Relaxed surfaces of Ba2Nb5O9 (P4/mmm)

Miller indices refer to the conventional cell with roughly a = 4.2 Å, c = 12.2 Å. A slab's termination, or an adsorbate's site, needn't be the most stable one. Unless it was free, the lattice is the bulk crystal's, which may come from another functional.

A (001) slab with Ba2Nb2O8 beyond the crystal's formula (Ba6Nb12O26), relaxed in r2SCAN:
44
Lattice="4.179 0 0 0 8.3581 0 0 0 32.1637" pbc="T T F"
Ba 2.09 2.09 8.006
O 0 0.354 8.08
O 0 3.825 8.08
Nb 0 4.235 9.849
Nb 0 8.302 9.849
O 2.09 0.028 9.992
O 2.09 4.151 9.992
O 0 6.269 9.961
O 0 2.09 10.133
Ba 2.09 2.09 11.932
Ba 2.09 6.269 11.903
O 0 4.224 11.962
O 0 8.314 11.962
O 0 2.09 13.967
Nb 0 4.184 14.036
O 2.09 4.183 13.973
O 0 6.269 13.98
Nb 0 8.353 14.036
O 2.09 8.354 13.973
Nb 2.09 0 16.082
Nb 0 2.09 16.077
O 2.09 2.09 16.077
Nb 2.09 4.179 16.082
Nb 0 6.269 16.087
O 2.09 6.269 16.086
Nb 0 0.005 18.127
Nb 0 4.174 18.127
O 2.09 0.004 18.191
O 0 2.09 18.183
O 2.09 4.175 18.191
O 0 6.269 18.196
O 0 0.045 20.202
O 0 4.135 20.202
Ba 2.09 6.269 20.231
Ba 2.09 2.09 20.261
O 0 6.269 22.031
O 0 2.09 22.202
O 2.09 4.207 22.171
O 2.09 8.33 22.171
Nb 0 0.056 22.315
Nb 0 4.123 22.315
O 0 4.533 24.083
O 0 8.004 24.083
Ba 2.09 6.269 24.158

A (001) slab with Ba2Nb4O7 beyond the crystal's formula (Ba4Nb9O16), relaxed in r2SCAN:
29
Lattice="4.179 0 0 0 4.179 0 0 0 36.3581" pbc="T T F"
O 0 0 7.949
Ba 2.09 2.09 8.077
O 2.09 0 9.93
O 0 2.09 9.93
Nb 0 0 10.004
Nb 2.09 0 12.058
Nb 0 2.09 12.058
O 2.09 2.09 12.05
Nb 0 0 14.049
O 2.09 0 14.172
O 0 2.09 14.172
Ba 2.09 2.09 16.123
O 0 0 16.209
Nb 0 0 18.179
O 2.09 0 18.179
O 0 2.09 18.179
O 0 0 20.149
Ba 2.09 2.09 20.235
O 2.09 0 22.186
O 0 2.09 22.186
Nb 0 0 22.309
Nb 2.09 0 24.3
Nb 0 2.09 24.3
O 2.09 2.09 24.308
Nb 0 0 26.354
O 2.09 0 26.428
O 0 2.09 26.428
Ba 2.09 2.09 28.281
O 0 0 28.409

A (001) slab with Ba2NbO4 beyond the crystal's formula (Ba4Nb6O13), relaxed in r2SCAN:
23
Lattice="4.179 0 0 0 4.179 0 0 0 32.1637" pbc="T T F"
O 0 0 7.994
Ba 2.09 2.09 8.072
Nb 0 0 9.937
O 2.09 0 9.923
O 0 2.09 9.923
O 0 0 11.918
Ba 2.09 2.09 12.063
O 2.09 0 13.965
O 0 2.09 13.965
Nb 0 0 14.089
Nb 2.09 0 16.082
Nb 0 2.09 16.082
O 2.09 2.09 16.082
Nb 0 0 18.075
O 2.09 0 18.198
O 0 2.09 18.198
Ba 2.09 2.09 20.1
O 0 0 20.246
Nb 0 0 22.226
O 2.09 0 22.241
O 0 2.09 22.241
Ba 2.09 2.09 24.092
O 0 0 24.17

A (001) slab with Nb4O5 beyond the crystal's formula (Ba2Nb9O14), relaxed in r2SCAN:
25
Lattice="4.179 0 0 0 4.179 0 0 0 32.2759" pbc="T T F"
O 2.09 0 7.937
O 0 2.09 7.937
Nb 0 0 8.033
Nb 2.09 0 9.988
Nb 0 2.09 9.988
O 2.09 2.09 10.056
Nb 0 0 12.021
O 2.09 0 12.132
O 0 2.09 12.132
Ba 2.09 2.09 14.071
O 0 0 14.169
Nb 0 0 16.138
O 2.09 0 16.138
O 0 2.09 16.138
O 0 0 18.107
Ba 2.09 2.09 18.205
O 2.09 0 20.144
O 0 2.09 20.144
Nb 0 0 20.255
O 2.09 2.09 22.22
Nb 2.09 0 22.288
Nb 0 2.09 22.288
Nb 0 0 24.243
O 2.09 0 24.339
O 0 2.09 24.339
